Relaxed point defects in Cd4Te6Cl6O13 (P-1)

Each is one defect in a periodic cell, named by the atoms that it adds and removes. Nearby atoms may have rearranged, and its site needn't be the most stable one. Unless it was free, the lattice is the bulk crystal's, which may come from another functional.

One O vacancy (Cd16Cl24O51Te24, charge +2), loosely relaxed in HSE06:
115
Lattice="-7.8718 -9.8497 -0.0173 -7.9127 9.8877 0.0125 -3.7975 -3.5184 -12.9636" pbc="T T T"
Cd -14.722 -2.002 -12.559
O -15.154 0.352 -12.617
Cd -10.736 -11.748 -12.506
O -10.202 -9.194 -12.503
Cd -10.742 -1.927 -12.537
Cd -6.841 -1.923 -12.517
O -7.156 0.46 -12.517
O -10.405 0.975 -12.496
O -18.568 -4.16 -12.198
O -10.644 -4.239 -12.115
O -14.827 -4.259 -12.045
O -6.878 -4.328 -12.043
Te -8.453 -8.441 -11.621
Te -8.531 1.757 -11.566
O -12.141 3.583 -11.581
Te -12.966 -7.951 -11.487
O -12.13 -6.259 -11.474
Te -12.9 1.841 -11.513
O -8.879 -1.494 -11.318
O -12.785 -1.382 -11.319
O -4.89 -1.353 -11.336
O -9.259 3.652 -11.296
O -6.717 -7.339 -11.218
O -14.666 -7.103 -11.248
O -16.667 -1.322 -11.239
Te -10.679 4.762 -10.588
Te -10.933 -4.698 -10.345
Te -14.856 -4.578 -10.227
Te -6.789 -4.552 -10.198
O -12.788 -3.97 -10.123
O -4.89 -3.919 -10.087
O -10.778 -12.338 -10.042
O -8.817 -4.021 -9.965
O -16.764 -3.922 -10.004
O -14.736 -2.656 -9.858
O -10.839 -2.705 -9.926
O -6.885 -2.612 -9.917
Te -8.863 -2.089 -9.573
Te -12.785 -1.982 -9.583
Te -4.763 -2.013 -9.618
Te -16.877 -1.978 -9.524
Cl -10.707 -9.479 -9.256
Cl -14.665 0.187 -9.172
Cl -10.842 0.232 -9.239
Cl -6.91 0.238 -9.195
Cl -8.754 -6.752 -8.013
Cl -12.76 -6.715 -8.02
Cl -12.747 3.108 -8.039
Cl -8.844 3.11 -7.976
Cd -10.745 -8.348 -6.979
Cl -14.733 -3.653 -6.957
Cl -10.771 -3.662 -6.986
Cl -6.81 -3.679 -7.033
Cd -14.747 1.544 -6.959
Cd -10.793 1.464 -6.987
Cd -6.869 1.494 -6.975
Cl -10.766 6.27 -6.977
Cl -8.788 -9.782 -6.059
Cd -12.749 -5.016 -5.964
Cd -8.784 -4.999 -5.991
Cd -4.821 -5.011 -6.017
Cl -12.786 0.144 -5.997
Cl -8.838 0.085 -6.017
Cl -4.87 0.147 -6.032
Cd -8.846 4.85 -5.97
Cl -10.75 -6.635 -5.02
Cl -6.787 -6.616 -5.01
Cl -10.824 3.22 -5.031
Cl -6.844 3.214 -4.979
Cl -12.71 -3.743 -3.772
Cl -4.839 -3.718 -3.82
Cl -8.761 -3.891 -3.707
Cl -8.891 5.873 -3.643
Te -2.73 -1.451 -3.394
Te -14.787 -1.416 -3.372
Te -10.61 -1.396 -3.352
Te -6.886 -1.405 -3.376
O -4.791 -0.84 -3.094
O -12.675 -0.835 -3.039
O -8.777 8.878 -2.962
O -8.742 -0.917 -2.947
O -14.684 0.488 -2.926
O -10.712 0.539 -2.923
O -6.776 0.505 -2.911
O -2.813 0.485 -2.947
Te -12.781 1.093 -2.76
Te -4.847 1.08 -2.761
Te -8.949 -8.192 -2.435
Te -8.912 1.632 -2.43
O -12.837 3.773 -1.835
O -10.343 -7.081 -1.662
O -14.687 -2.091 -1.651
O -2.847 -2.067 -1.651
O -10.314 2.863 -1.708
O -4.952 3.681 -1.709
O -6.756 -2.061 -1.645
O -10.708 -2.008 -1.612
O -7.44 -6.991 -1.536
O -7.451 2.85 -1.462
Te -11.034 4.644 -1.46
Te -6.591 -5.3 -1.399
Te -11.076 -5.219 -1.382
Te -6.622 4.573 -1.414
O -4.841 0.805 -0.917
O -12.769 0.877 -0.907
O -8.88 -9.082 -0.815
O -8.913 0.78 -0.786
Cd -8.737 -1.61 -0.519
Cd -12.751 -1.545 -0.503
Cd -4.812 -1.527 -0.515
Cd -8.815 8.383 -0.529
O -9.137 -4.453 -0.396
O -12.487 -3.914 -0.432
O -9.263 5.288 -0.425
O -4.724 -3.85 -0.223

One O vacancy (Cd16Cl24O51Te24, charge +1, atomic moments summing to 0.7 μB), loosely relaxed in HSE06:
115
Lattice="-7.8718 -9.8497 -0.0173 -7.9127 9.8877 0.0125 -3.7975 -3.5184 -12.9636" pbc="T T T"
Cd -14.747 -1.899 -12.552
Cd -10.758 -11.862 -12.499
Cd -6.84 -1.951 -12.52
Cd -10.744 -1.904 -12.544
O -7.175 0.418 -12.549
O -14.841 0.534 -12.489
O -10.355 0.915 -12.512
O -10.395 -8.835 -12.413
O -10.75 5.595 -12.173
O -14.835 -4.251 -12.065
O -10.628 -4.216 -12.136
O -6.907 -4.31 -12.025
Te -8.535 1.705 -11.575
Te -13.114 1.787 -11.564
Te -8.633 -8.011 -11.468
Te -12.949 -7.938 -11.527
O -12.17 -6.221 -11.521
O -12.184 3.527 -11.472
O -16.702 -1.457 -11.359
O -14.672 -7.137 -11.26
O -8.866 -1.514 -11.319
O -12.752 -1.396 -11.331
O -4.902 -1.387 -11.339
O -9.304 3.578 -11.313
O -6.784 -7.127 -11.144
Te -10.763 4.631 -10.596
Te -10.926 -4.699 -10.373
Te -14.863 -4.575 -10.249
Te -6.798 -4.571 -10.186
O -12.769 -3.975 -10.131
O -4.89 -3.942 -10.072
O -10.785 -12.343 -10.049
O -16.744 -3.951 -9.984
O -8.815 -4.024 -9.941
O -10.82 -2.716 -9.913
O -14.714 -2.649 -9.889
O -6.881 -2.625 -9.883
Te -8.853 -2.092 -9.566
Te -16.868 -2.007 -9.607
Te -12.769 -1.993 -9.596
Te -4.763 -2.035 -9.618
Cl -10.696 -9.442 -9.297
Cl -10.845 0.271 -9.279
Cl -14.663 0.212 -9.2
Cl -6.887 0.231 -9.193
Cl -8.728 -6.752 -7.99
Cl -12.744 -6.729 -8.036
Cl -12.749 3.128 -8.001
Cl -8.827 3.103 -7.978
Cd -10.732 -8.37 -7.008
Cl -14.714 -3.664 -6.983
Cl -10.751 -3.673 -6.976
Cl -6.801 -3.664 -6.978
Cd -14.73 1.516 -6.972
Cd -10.782 1.457 -7.012
Cd -6.86 1.479 -6.983
Cl -10.776 6.278 -6.954
Cl -8.782 -9.81 -6.071
Cl -4.854 0.119 -6.059
Cd -12.737 -5.036 -5.991
Cd -8.771 -5.021 -5.979
Cd -4.814 -5.026 -5.99
Cl -12.766 0.114 -6.036
Cl -8.829 0.055 -6.041
Cd -8.839 4.853 -5.995
Cl -10.75 -6.669 -5.036
Cl -6.781 -6.662 -4.986
Cl -10.793 3.193 -5.037
Cl -6.823 3.192 -5
Cl -12.704 -3.752 -3.809
Cl -4.843 -3.791 -3.772
Cl -8.774 -3.938 -3.698
Cl -8.834 5.883 -3.686
Te -14.759 -1.423 -3.404
Te -10.596 -1.421 -3.385
Te -6.877 -1.421 -3.384
Te -2.698 -1.45 -3.412
O -4.757 -0.852 -3.126
O -12.656 -0.843 -3.118
O -8.728 -0.97 -2.96
O -10.696 0.515 -2.96
O -6.754 0.488 -2.959
O -2.778 0.487 -2.99
O -8.747 8.856 -2.97
O -14.658 0.479 -2.947
Te -12.753 1.071 -2.765
Te -4.843 1.068 -2.8
Te -8.94 -8.212 -2.405
Te -8.969 1.682 -2.413
O -4.967 3.666 -1.762
O -10.341 -7.115 -1.658
O -14.636 -2.102 -1.684
O -2.834 -2.04 -1.665
O -10.36 2.818 -1.675
O -6.738 -2.06 -1.646
O -10.719 -2.02 -1.644
O -7.491 2.882 -1.463
O -12.853 3.707 -1.541
O -7.457 -7.006 -1.381
Te -11.081 -5.232 -1.399
Te -6.613 4.579 -1.42
Te -6.622 -5.297 -1.337
Te -11.089 4.695 -1.343
O -4.838 0.804 -0.955
O -12.743 0.79 -0.93
O -1.015 0.696 -0.8
O -8.901 0.771 -0.8
Cd -12.733 -1.567 -0.489
Cd -8.753 -1.57 -0.539
Cd -4.797 -1.509 -0.535
O -9.238 5.568 -0.467
Cd -8.781 8.252 -0.547
O -9.205 -4.431 -0.441
O -12.476 -3.942 -0.445
O -4.607 -3.854 -0.32

One O vacancy (Cd16Cl24O51Te24), loosely relaxed in HSE06:
115
Lattice="-7.8718 -9.8497 -0.0173 -7.9127 9.8877 0.0125 -3.7975 -3.5184 -12.9636" pbc="T T T"
O -7.113 0.437 -12.568
Cd -10.749 -11.848 -12.463
Cd -10.749 -2.015 -12.487
Cd -6.827 -1.972 -12.535
Cd -14.758 -1.884 -12.473
O -10.332 0.898 -12.482
O -10.483 -8.816 -12.41
O -14.891 0.582 -12.419
O -10.443 -4.498 -12.224
O -6.791 -4.319 -12.051
O -14.767 -4.245 -12.06
O -10.759 5.604 -12.14
Te -13.007 -8.115 -11.619
O -12.086 -6.42 -11.591
Te -8.541 1.724 -11.581
Te -13.216 1.844 -11.476
Te -8.748 -7.938 -11.43
O -8.791 -1.571 -11.38
O -12.257 3.564 -11.389
O -14.629 -7.132 -11.345
O -16.702 -1.427 -11.341
O -12.81 -1.41 -11.347
O -4.931 -1.366 -11.346
O -9.331 3.562 -11.344
O -6.902 -7.034 -11.133
Te -10.499 -5.462 -10.629
Te -10.731 4.664 -10.549
Te -6.72 -4.58 -10.207
Te -14.732 -4.537 -10.224
O -10.805 -2.561 -10.154
O -12.812 -4.001 -10.1
O -10.798 -12.222 -10.045
O -8.805 -4.142 -10.036
O -16.788 -3.951 -10.011
O -4.828 -3.915 -10.044
O -6.876 -2.669 -9.873
O -14.782 -2.626 -9.847
Te -8.954 -2.196 -9.646
Te -12.637 -2.116 -9.646
Te -16.824 -2.037 -9.598
Te -4.782 -2 -9.614
Cl -10.804 -9.23 -9.33
Cl -10.784 0.425 -9.294
Cl -14.755 0.305 -9.161
Cl -6.869 0.269 -9.203
Cl -12.791 -6.655 -7.993
Cl -8.763 -6.687 -7.986
Cl -12.78 3.173 -7.963
Cl -8.815 3.174 -7.954
Cd -10.766 -8.318 -6.989
Cl -10.758 -3.557 -6.992
Cd -10.776 1.486 -7.017
Cd -6.87 1.531 -7
Cl -14.754 -3.566 -6.895
Cl -6.8 -3.61 -6.923
Cd -14.736 1.513 -6.949
Cl -10.787 6.305 -6.919
Cl -4.875 0.152 -6.057
Cl -8.836 -9.752 -6.036
Cd -4.828 -5.012 -5.968
Cd -12.751 -4.945 -6.018
Cd -8.8 -4.944 -6.005
Cl -8.818 0.096 -6.039
Cl -12.751 0.153 -5.984
Cd -8.844 4.878 -5.952
Cl -6.827 -6.651 -4.98
Cl -10.768 -6.6 -5.036
Cl -10.8 3.199 -5.007
Cl -6.824 3.227 -4.971
Cl -12.72 -3.74 -3.788
Cl -8.797 -3.901 -3.711
Cl -4.855 -3.811 -3.739
Cl -8.862 5.868 -3.621
Te -2.698 -1.451 -3.421
Te -14.763 -1.429 -3.355
Te -10.611 -1.394 -3.37
Te -6.908 -1.405 -3.444
O -4.77 -0.857 -3.165
O -12.67 -0.841 -3.06
O -8.746 -0.925 -3.005
O -6.76 0.498 -2.98
O -2.78 0.48 -3.001
O -8.755 8.854 -2.955
O -14.668 0.479 -2.912
O -10.714 0.529 -2.9
Te -4.839 1.063 -2.831
Te -12.755 1.075 -2.72
Te -8.908 -8.218 -2.412
Te -8.917 1.696 -2.37
O -10.323 -7.11 -1.688
O -6.782 -2.09 -1.734
O -2.852 -2.05 -1.678
O -4.957 3.628 -1.746
O -14.654 -2.095 -1.632
O -10.699 -2.025 -1.634
O -10.316 2.832 -1.579
O -12.853 3.702 -1.476
O -7.447 -7.007 -1.39
Te -11.063 -5.245 -1.442
O -7.474 2.861 -1.426
Te -6.582 4.564 -1.387
Te -6.62 -5.284 -1.338
Te -11.074 4.68 -1.277
O -4.833 0.79 -0.99
O -12.756 0.794 -0.885
O -8.816 0.73 -0.791
O -1.009 0.707 -0.8
Cd -4.791 -1.509 -0.606
O -9.206 -4.493 -0.537
O -12.5 -3.963 -0.472
Cd -8.742 -1.582 -0.535
Cd -8.822 8.258 -0.483
Cd -12.716 -1.557 -0.438
O -9.286 5.598 -0.386
O -4.724 -3.812 -0.279

One O vacancy (Cd16Cl24O51Te24, charge -1, atomic moments summing to 0.7 μB), loosely relaxed in HSE06:
115
Lattice="-7.8718 -9.8497 -0.0173 -7.9127 9.8877 0.0125 -3.7975 -3.5184 -12.9636" pbc="T T T"
O -7.174 0.397 -12.586
O -14.589 0.47 -12.551
Cd -6.876 -1.972 -12.531
Cd -14.761 -1.888 -12.508
O -10.327 0.892 -12.503
Cd -10.811 -11.861 -12.448
O -10.552 -8.817 -12.405
Cd -10.835 -1.956 -12.426
O -10.54 -4.281 -12.229
O -10.765 5.589 -12.157
O -6.903 -4.313 -12.022
O -14.778 -4.221 -12.019
Te -12.95 -8.034 -11.617
O -12.114 -6.338 -11.639
Te -8.515 1.703 -11.593
Te -13.157 1.771 -11.59
Te -8.696 -8.037 -11.383
O -16.749 -1.473 -11.382
O -12.217 3.547 -11.402
O -14.632 -7.148 -11.34
O -8.842 -1.506 -11.345
O -12.842 -1.389 -11.305
O -4.986 -1.393 -11.336
O -9.32 3.557 -11.344
O -6.829 -7.134 -11.17
Te -10.493 -5.266 -10.602
Te -10.761 4.615 -10.583
Te -6.813 -4.569 -10.186
Te -14.771 -4.493 -10.181
O -10.854 -12.274 -10.061
O -8.883 -4.023 -9.966
O -4.912 -3.957 -10.039
O -16.798 -3.945 -9.978
O -12.873 -3.915 -9.995
O -10.853 -2.419 -10.029
O -6.919 -2.655 -9.842
O -14.845 -2.569 -9.824
Te -8.994 -2.075 -9.592
Te -16.88 -2.029 -9.62
Te -12.714 -2.044 -9.579
Te -4.833 -2.039 -9.611
Cl -10.8 -9.305 -9.307
Cl -10.776 0.555 -9.307
Cl -6.876 0.278 -9.185
Cl -14.751 0.32 -9.137
Cl -12.782 -6.66 -7.994
Cl -12.804 3.205 -7.962
Cl -8.772 -6.665 -7.948
Cl -8.78 3.19 -7.939
Cd -10.761 -8.332 -7.002
Cd -10.768 1.499 -7.008
Cd -6.85 1.525 -6.989
Cl -14.732 -3.558 -6.893
Cl -6.815 -3.588 -6.9
Cl -10.749 -3.52 -6.93
Cd -14.74 1.536 -6.943
Cl -10.786 6.329 -6.904
Cl -4.863 0.124 -6.074
Cl -8.82 -9.756 -6.023
Cd -12.73 -4.965 -6.028
Cd -8.806 -4.962 -5.98
Cd -4.834 -4.999 -5.992
Cl -12.743 0.14 -6.036
Cl -8.815 0.09 -6.034
Cd -8.835 4.894 -5.977
Cl -10.804 3.203 -5.062
Cl -6.809 -6.665 -4.969
Cl -10.779 -6.623 -5.033
Cl -6.813 3.211 -4.973
Cl -12.71 -3.756 -3.809
Cl -4.846 -3.849 -3.75
Cl -8.775 -3.963 -3.675
Cl -8.839 5.831 -3.649
Te -2.683 -1.459 -3.403
Te -14.732 -1.438 -3.369
Te -10.575 -1.439 -3.373
Te -6.862 -1.432 -3.399
O -4.745 -0.873 -3.181
O -12.637 -0.855 -3.137
O -8.71 -0.991 -2.957
O -10.677 0.498 -3.002
O -2.755 0.467 -3.019
O -14.632 0.464 -2.924
O -6.73 0.466 -2.947
O -8.729 8.8 -2.927
Te -4.808 1.044 -2.819
Te -12.706 1.054 -2.756
Te -8.876 -8.212 -2.388
Te -8.938 1.706 -2.415
O -10.377 2.828 -1.832
O -4.975 3.612 -1.778
O -10.303 -7.123 -1.678
O -14.586 -2.113 -1.656
O -6.725 -2.114 -1.686
O -2.866 -2.042 -1.659
O -10.699 -2.011 -1.622
O -7.426 -7.033 -1.391
Te -11.059 -5.255 -1.434
O -7.525 2.877 -1.421
O -12.821 3.645 -1.44
Te -6.587 4.551 -1.407
Te -6.575 -5.304 -1.307
Te -11.08 4.692 -1.329
O -4.779 0.766 -0.987
O -12.674 0.747 -0.932
O -0.99 0.676 -0.799
O -8.927 0.788 -0.802
O -9.252 -4.517 -0.54
O -12.481 -3.965 -0.477
Cd -8.73 -1.503 -0.507
Cd -4.814 -1.546 -0.522
O -9.225 5.709 -0.468
Cd -8.779 8.183 -0.517
Cd -12.69 -1.565 -0.418
O -4.653 -3.946 -0.307

One O vacancy (Cd16Cl24O51Te24, charge -2), relaxed in HSE06:
115
Lattice="-7.8718 -9.8497 -0.0173 -7.9127 9.8877 0.0125 -3.7975 -3.5184 -12.9636" pbc="T T T"
Cd -6.885 -1.924 -12.58
O -10.244 0.418 -12.556
O -7.201 0.446 -12.578
Cd -10.761 -11.723 -12.495
Cd -14.734 -1.844 -12.456
O -10.857 -9.175 -12.411
Cd -10.699 -1.905 -12.438
O -14.692 0.971 -12.324
O -10.53 -4.401 -12.168
O -6.951 -4.198 -12.167
O -10.677 5.449 -12.194
O -14.712 -4.167 -12.076
Te -12.821 -8.188 -11.651
O -13.455 3.568 -11.668
O -12.048 -6.454 -11.627
Te -12.701 1.833 -11.605
Te -8.399 1.801 -11.545
O -10.992 2.791 -11.48
O -16.679 -1.389 -11.4
O -14.519 -7.231 -11.307
O -8.724 -1.637 -11.287
O -12.785 -1.374 -11.344
O -5.052 -1.423 -11.333
Te -8.79 -7.365 -11.077
O -8.771 3.823 -11.139
Te -10.49 4.503 -10.611
Te -10.571 -5.287 -10.519
Te -6.684 -4.783 -10.424
O -4.838 -4.055 -10.257
O -10.823 -12.232 -10.194
Te -14.78 -4.472 -10.236
O -12.845 -3.929 -10.056
O -10.796 -2.513 -10.07
O -8.887 -4.195 -9.958
O -16.79 -3.878 -9.979
O -14.817 -2.545 -9.858
O -6.877 -2.871 -9.803
Te -4.834 -2.181 -9.665
Te -16.871 -1.957 -9.653
Te -8.875 -2.28 -9.569
Te -12.63 -2.058 -9.627
Cl -6.909 0.184 -9.151
Cl -14.746 0.438 -9.212
Cl -10.775 0.375 -9.185
Cl -10.987 -9.46 -9.132
Cl -12.835 -6.678 -7.981
Cl -8.872 -6.71 -7.995
Cl -12.807 3.229 -7.981
Cl -8.867 3.182 -7.938
Cl -10.812 -3.578 -6.972
Cd -14.786 1.487 -6.981
Cd -10.843 1.512 -6.986
Cd -6.907 1.502 -7.024
Cd -10.828 -8.372 -6.924
Cl -14.803 -3.551 -6.922
Cl -10.845 6.332 -6.941
Cl -6.862 -3.548 -6.808
Cl -8.856 -9.793 -6.017
Cd -12.814 -4.963 -6.027
Cd -4.883 -4.984 -5.973
Cd -8.85 -4.945 -5.993
Cl -12.808 0.149 -5.981
Cl -8.872 0.127 -6.007
Cl -4.959 0.132 -5.954
Cd -8.891 4.896 -5.987
Cl -6.914 -6.669 -5.071
Cl -10.819 -6.613 -5.03
Cl -10.878 3.218 -5.003
Cl -6.883 3.209 -5.027
Cl -12.8 -3.713 -3.849
Cl -8.876 -3.884 -3.706
Cl -4.923 -3.864 -3.711
Cl -8.878 5.835 -3.669
Te -14.918 -1.454 -3.387
Te -2.858 -1.465 -3.369
Te -10.773 -1.367 -3.376
Te -7.059 -1.421 -3.422
O -4.987 -0.89 -3.087
O -12.839 -0.84 -3.085
O -8.906 -0.867 -3.041
O -2.973 0.437 -2.982
O -14.816 0.472 -2.973
O -6.933 0.504 -2.996
O -10.896 0.534 -2.926
O -8.911 8.792 -2.929
Te -4.902 1.057 -2.839
Te -12.866 1.084 -2.722
Te -8.679 -8.074 -2.401
Te -8.794 1.586 -2.42
O -4.883 3.611 -1.86
O -7.231 -7.049 -1.683
O -14.774 -2.105 -1.675
O -6.985 -2.072 -1.702
O -7.397 2.762 -1.697
O -10.178 -7.007 -1.627
O -3.001 -2.1 -1.636
O -10.829 -1.996 -1.638
O -10.267 2.818 -1.452
Te -11.042 -5.254 -1.449
Te -6.557 4.48 -1.354
O -12.715 3.807 -1.249
Te -10.863 4.619 -1.21
Te -6.444 -5.094 -1.107
O -4.931 0.847 -0.993
O -12.852 0.793 -0.896
O -8.75 -9.07 -0.834
O -8.77 0.713 -0.796
Cd -4.956 -1.467 -0.571
O -9.262 -4.475 -0.545
Cd -12.791 -1.545 -0.473
O -8.755 5.239 -0.534
Cd -8.882 8.361 -0.485
O -12.628 -3.93 -0.413
Cd -8.885 -1.567 -0.433
O -5.283 -3.714 -0.081

One O vacancy (Cd16Cl24O51Te24, charge -3, atomic moments summing to 0.7 μB), loosely relaxed in HSE06:
115
Lattice="-7.8718 -9.8497 -0.0173 -7.9127 9.8877 0.0125 -3.7975 -3.5184 -12.9636" pbc="T T T"
Cd -10.754 -11.872 -12.543
O -10.809 -8.927 -12.491
Cd -6.919 -1.952 -12.541
Cd -10.706 -1.889 -12.453
Cd -14.689 -1.764 -12.468
O -7.241 0.429 -12.543
O -10.303 0.489 -12.497
O -14.684 0.962 -12.44
O -10.538 -4.307 -12.161
O -10.687 5.401 -12.183
O -6.96 -4.205 -12.149
O -14.723 -4.132 -12.082
Te -12.759 -8.136 -11.696
O -12.059 -6.373 -11.656
Te -12.664 1.86 -11.633
O -13.433 3.595 -11.589
O -16.683 -1.371 -11.464
Te -8.37 1.817 -11.502
O -5.037 -1.408 -11.374
O -14.494 -7.227 -11.29
O -8.761 -1.608 -11.264
O -12.735 -1.343 -11.321
O -10.978 2.782 -11.25
O -8.758 3.853 -11.099
Te -8.777 -7.2 -10.985
Te -10.475 4.54 -10.55
Te -10.591 -5.19 -10.509
Te -6.665 -4.789 -10.413
O -10.811 -12.201 -10.225
Te -14.787 -4.434 -10.245
O -4.824 -4.027 -10.248
O -12.851 -3.898 -10.054
O -16.775 -3.82 -9.989
O -10.792 -2.539 -9.987
O -8.88 -4.165 -9.917
O -14.807 -2.494 -9.882
O -6.867 -2.827 -9.835
Te -4.834 -2.15 -9.698
Te -16.864 -1.895 -9.701
Te -12.627 -2.035 -9.607
Te -8.865 -2.252 -9.544
Cl -10.759 0.343 -9.163
Cl -14.736 0.474 -9.222
Cl -10.935 -9.427 -9.139
Cl -6.893 0.199 -9.128
Cl -12.819 -6.69 -7.963
Cl -12.789 3.202 -8.005
Cl -8.843 3.159 -7.936
Cl -8.865 -6.673 -7.809
Cd -14.796 1.492 -6.97
Cd -10.813 1.485 -6.974
Cd -6.881 1.475 -6.978
Cl -10.813 6.304 -7.005
Cd -10.829 -8.38 -6.903
Cl -14.772 -3.57 -6.944
Cl -10.819 -3.559 -6.911
Cl -6.877 -3.551 -6.827
Cd -4.877 -5 -6.068
Cl -8.846 -9.824 -6.033
Cd -12.8 -4.992 -6
Cl -12.805 0.126 -6.041
Cl -8.856 0.092 -5.98
Cl -4.937 0.078 -5.953
Cd -8.87 4.894 -6.001
Cd -8.851 -4.935 -5.933
Cl -10.87 -6.663 -4.968
Cl -6.822 -6.69 -5.02
Cl -10.855 3.203 -5.036
Cl -6.875 3.191 -5.015
Cl -4.885 -3.888 -3.835
Cl -12.789 -3.729 -3.836
Cl -8.897 -3.985 -3.657
Cl -8.858 5.833 -3.703
Te -2.82 -1.477 -3.36
Te -14.87 -1.447 -3.429
Te -10.726 -1.403 -3.379
Te -7.019 -1.438 -3.368
O -12.795 -0.839 -3.166
O -8.868 -0.989 -2.976
O -4.906 -0.944 -3.045
O -14.785 0.474 -3.023
O -6.868 0.457 -2.993
O -8.858 8.781 -2.966
O -2.924 0.412 -2.941
O -10.847 0.506 -2.943
Te -4.926 1.008 -2.791
Te -12.852 1.066 -2.749
Te -8.798 -8.148 -2.37
Te -9.024 1.759 -2.348
O -4.976 3.599 -1.784
O -14.699 -2.085 -1.714
O -10.273 -7.093 -1.585
O -7.376 -7.101 -1.559
O -6.931 -2.103 -1.646
O -2.919 -2.15 -1.635
O -10.844 -2.009 -1.639
O -7.544 2.855 -1.597
O -10.419 2.793 -1.533
Te -11.141 -5.304 -1.422
O -12.865 3.606 -1.436
Te -6.56 -5.166 -1.307
Te -6.666 4.548 -1.299
Te -11.303 4.783 -1.256
O -12.885 0.74 -0.932
O -4.959 0.792 -0.949
O -8.792 -9.185 -0.837
O -8.886 0.768 -0.787
O -4.975 -3.963 -0.741
O -9.309 -4.48 -0.568
Cd -4.917 -1.585 -0.499
Cd -12.768 -1.55 -0.459
Cd -8.883 -1.502 -0.458
O -8.578 5.536 -0.507
Cd -8.816 8.212 -0.524
O -12.614 -3.912 -0.369

One O vacancy (Cd16Cl24O51Te24, charge -4), loosely relaxed in HSE06:
115
Lattice="-7.8718 -9.8497 -0.0173 -7.9127 9.8877 0.0125 -3.7975 -3.5184 -12.9636" pbc="T T T"
O -10.783 -8.9 -12.579
Cd -10.765 -11.867 -12.536
Cd -6.92 -1.968 -12.506
Cd -14.68 -1.769 -12.469
O -7.229 0.424 -12.534
O -10.335 0.489 -12.487
O -14.694 0.996 -12.537
Cd -10.709 -1.891 -12.421
O -10.695 5.402 -12.177
O -10.615 -4.228 -12.116
O -6.944 -4.192 -12.127
O -14.712 -4.125 -12.056
Te -12.716 -8.136 -11.724
Te -12.701 1.851 -11.661
O -12.046 -6.373 -11.635
O -13.488 3.575 -11.583
O -16.661 -1.36 -11.482
Te -8.342 1.826 -11.49
O -5.031 -1.406 -11.384
O -14.472 -7.231 -11.283
O -12.735 -1.342 -11.309
O -8.766 -1.557 -11.247
O -11.037 2.8 -11.229
Te -8.725 -6.961 -11.108
O -8.774 3.849 -11.098
Te -10.57 -5.141 -10.474
Te -10.499 4.545 -10.541
Te -6.755 -4.865 -10.406
O -10.797 -12.143 -10.242
Te -14.788 -4.403 -10.216
O -4.803 -4.024 -10.235
O -12.857 -3.873 -9.997
O -16.777 -3.799 -9.99
O -8.863 -4.1 -9.883
O -14.811 -2.471 -9.862
O -10.779 -2.488 -9.918
O -6.868 -2.76 -9.841
Te -4.85 -2.179 -9.712
Te -16.865 -1.866 -9.714
Te -12.615 -2.008 -9.582
Te -8.814 -2.185 -9.518
Cl -10.861 -9.312 -9.185
Cl -10.764 0.4 -9.158
Cl -14.724 0.492 -9.217
Cl -6.873 0.252 -9.119
Cl -12.786 3.192 -8.02
Cl -12.829 -6.674 -7.939
Cl -8.827 3.163 -7.929
Cl -8.865 -6.661 -7.714
Cl -10.782 6.306 -7.056
Cd -14.819 1.489 -6.959
Cd -6.869 1.482 -6.951
Cd -10.824 -8.374 -6.904
Cl -14.763 -3.563 -6.921
Cl -10.834 -3.536 -6.86
Cd -10.811 1.48 -6.949
Cl -6.924 -3.523 -6.842
Cd -4.892 -4.979 -6.172
Cl -8.855 -9.846 -6.027
Cd -12.797 -4.996 -5.976
Cl -12.81 0.119 -6.038
Cl -8.847 0.079 -5.985
Cl -4.921 0.064 -5.959
Cd -8.872 4.894 -6.011
Cd -8.863 -4.929 -5.906
Cl -6.781 -6.693 -5.002
Cl -10.843 3.204 -5.039
Cl -6.881 3.181 -4.989
Cl -10.91 -6.686 -4.929
Cl -4.859 -3.858 -3.98
Cl -12.801 -3.753 -3.801
Cl -8.838 5.83 -3.716
Cl -8.916 -3.995 -3.64
Te -14.875 -1.47 -3.418
Te -2.827 -1.502 -3.352
Te -10.73 -1.423 -3.367
Te -7.018 -1.461 -3.348
O -12.798 -0.863 -3.163
O -8.87 -0.997 -2.991
O -4.913 -0.972 -3.025
O -14.79 0.45 -3.025
O -6.868 0.434 -2.978
O -10.847 0.487 -2.96
O -8.864 8.768 -2.974
O -2.935 0.385 -2.923
Te -4.924 0.98 -2.754
Te -12.857 1.045 -2.747
Te -8.803 -8.189 -2.366
Te -9.01 1.716 -2.357
O -4.979 3.574 -1.753
O -14.707 -2.095 -1.7
O -7.376 -7.17 -1.556
O -10.266 -7.112 -1.573
O -2.913 -2.187 -1.635
O -6.954 -2.124 -1.626
O -10.84 -2.005 -1.619
O -7.554 2.844 -1.598
O -10.411 2.735 -1.541
O -12.854 3.519 -1.521
Te -11.137 -5.327 -1.415
Te -6.531 -5.209 -1.407
Te -11.298 4.728 -1.372
Te -6.671 4.534 -1.292
O -4.961 -4.023 -1.048
O -12.879 0.708 -0.933
O -4.961 0.755 -0.918
O -0.936 0.627 -0.817
O -8.878 0.742 -0.788
O -9.324 -4.459 -0.582
O -8.566 5.567 -0.521
Cd -8.84 8.212 -0.498
O -12.606 -3.921 -0.36
Cd -4.939 -1.67 -0.437
Cd -12.773 -1.56 -0.44
Cd -8.877 -1.502 -0.414
